Relaxed structures from a DFT study of a free-standing (100) film of 6 cation layers cut from non-polar orthorhombic (Pbcn) HfO2; indexed on a 4.9 × 5.7 × 5.2 Å cell, with 2 H2O taken up on each face per 30 Å² cell

They can include metastable forms, forms that only their symmetry keeps from distorting, and reference structures, such as a clean host or a free molecule. Many lattices were held, and may come from another functional. Learned potentials proposed many of the starting structures, and made any amorphous part.

A film (8 H, 12 Hf and 28 O atoms), relaxed in r2SCAN+rVV10:
48
Lattice="5.2045 0 0 0 5.7082 0 0 0 29.8" pbc="T T F"
H 2.463 2.579 7.025
H 5.065 3.123 7.025
H 0.765 1.241 7.251
H 3.367 4.461 7.251
O 3.347 2.462 7.41
O 0.745 3.241 7.41
O 0.308 0.49 7.656
O 2.91 5.212 7.655
Hf 3.846 1.074 8.765
Hf 1.244 4.627 8.766
O 2.156 0.618 9.84
O 4.758 5.083 9.84
O 4.804 2.249 10.124
O 2.201 3.452 10.124
Hf 1.294 1.826 11.225
Hf 3.896 3.876 11.225
O 2.995 2.252 12.334
O 0.393 3.449 12.334
O 0.386 0.588 12.56
O 2.988 5.113 12.56
Hf 3.896 1.02 13.674
Hf 1.294 4.681 13.674
O 2.195 0.596 14.781
O 4.797 5.105 14.781
O 4.798 2.251 15.018
O 2.195 3.451 15.019
Hf 1.294 1.827 16.126
Hf 3.896 3.874 16.125
O 2.988 2.258 17.24
O 0.386 3.442 17.24
O 0.393 0.594 17.466
O 2.995 5.106 17.465
Hf 3.897 1.021 18.575
Hf 1.295 4.679 18.575
O 2.202 0.596 19.676
O 4.804 5.103 19.676
O 4.759 2.228 19.96
O 2.157 3.471 19.96
Hf 1.244 1.772 21.034
Hf 3.846 3.928 21.034
O 2.91 2.358 22.144
O 0.308 3.343 22.144
O 0.746 0.386 22.391
O 3.348 5.314 22.391
H 3.368 1.607 22.549
H 0.766 4.093 22.549
H 5.066 0.268 22.775
H 2.464 5.432 22.775

A film (8 H, 12 Hf and 28 O atoms), relaxed in r2SCAN+rVV10:
48
Lattice="5.2045 0 0 0 5.7082 0 0 0 29.8" pbc="T T F"
H 2.463 2.579 7.01
H 5.066 3.124 7.01
H 0.768 1.244 7.24
H 3.371 4.458 7.24
O 3.347 2.46 7.395
O 0.745 3.242 7.395
O 0.311 0.492 7.642
O 2.914 5.211 7.642
Hf 3.848 1.075 8.751
Hf 1.246 4.628 8.752
O 2.159 0.618 9.826
O 4.761 5.085 9.826
O 4.806 2.25 10.109
O 2.203 3.452 10.109
Hf 1.296 1.826 11.211
Hf 3.898 3.876 11.211
O 2.997 2.253 12.32
O 0.394 3.45 12.319
O 0.388 0.589 12.545
O 2.99 5.114 12.545
Hf 3.897 1.021 13.659
Hf 1.295 4.682 13.659
O 2.197 0.596 14.766
O 4.799 5.106 14.766
O 4.799 2.252 15.002
O 2.196 3.451 15.002
Hf 1.295 1.828 16.109
Hf 3.897 3.874 16.109
O 2.988 2.26 17.224
O 0.386 3.444 17.224
O 0.396 0.598 17.452
O 2.998 5.105 17.451
Hf 3.895 1.021 18.559
Hf 1.293 4.682 18.559
O 2.213 0.587 19.666
O 4.815 5.114 19.665
O 4.738 2.236 19.95
O 2.136 3.466 19.949
Hf 1.227 1.768 21.015
Hf 3.829 3.935 21.015
O 2.866 2.401 22.139
O 0.264 3.303 22.138
O 0.919 0.354 22.406
O 3.521 5.35 22.405
H 3.321 1.694 22.613
H 0.719 4.009 22.614
H 1.777 0.09 22.79
H 4.38 5.614 22.789

A film (8 H, 12 Hf and 28 O atoms), relaxed in r2SCAN+rVV10:
48
Lattice="5.2045 0 0 0 5.7082 0 0 0 30.1" pbc="T T F"
H 2.483 2.575 7.017
H 5.085 3.118 7.016
H 0.783 1.235 7.242
H 3.385 4.457 7.242
O 3.367 2.456 7.399
O 0.765 3.237 7.399
O 0.325 0.485 7.649
O 2.927 5.207 7.649
Hf 3.863 1.07 8.758
Hf 1.261 4.622 8.758
O 2.173 0.613 9.833
O 4.776 5.08 9.832
O 4.82 2.246 10.115
O 2.218 3.446 10.115
Hf 1.31 1.821 11.216
Hf 3.912 3.872 11.217
O 3.01 2.249 12.325
O 0.408 3.444 12.325
O 0.4 0.585 12.55
O 3.002 5.11 12.55
Hf 3.91 1.017 13.664
Hf 1.308 4.677 13.664
O 2.209 0.592 14.771
O 4.812 5.102 14.771
O 4.81 2.249 15.008
O 2.208 3.446 15.007
Hf 1.305 1.82 16.114
Hf 3.907 3.875 16.114
O 3 2.257 17.225
O 0.398 3.439 17.225
O 0.4 0.588 17.454
O 3.002 5.108 17.453
Hf 3.915 1.034 18.564
Hf 1.313 4.663 18.563
O 2.2 0.598 19.653
O 4.803 5.099 19.653
O 4.805 2.253 19.93
O 2.203 3.444 19.93
Hf 1.288 1.762 21.033
Hf 3.89 3.935 21.033
O 3.019 2.243 22.11
O 0.416 3.454 22.11
O 0.055 0.628 22.223
H 3.706 1.551 22.245
H 1.104 4.146 22.245
O 2.657 5.07 22.221
H 0.396 0.369 23.084
H 2.997 5.329 23.083
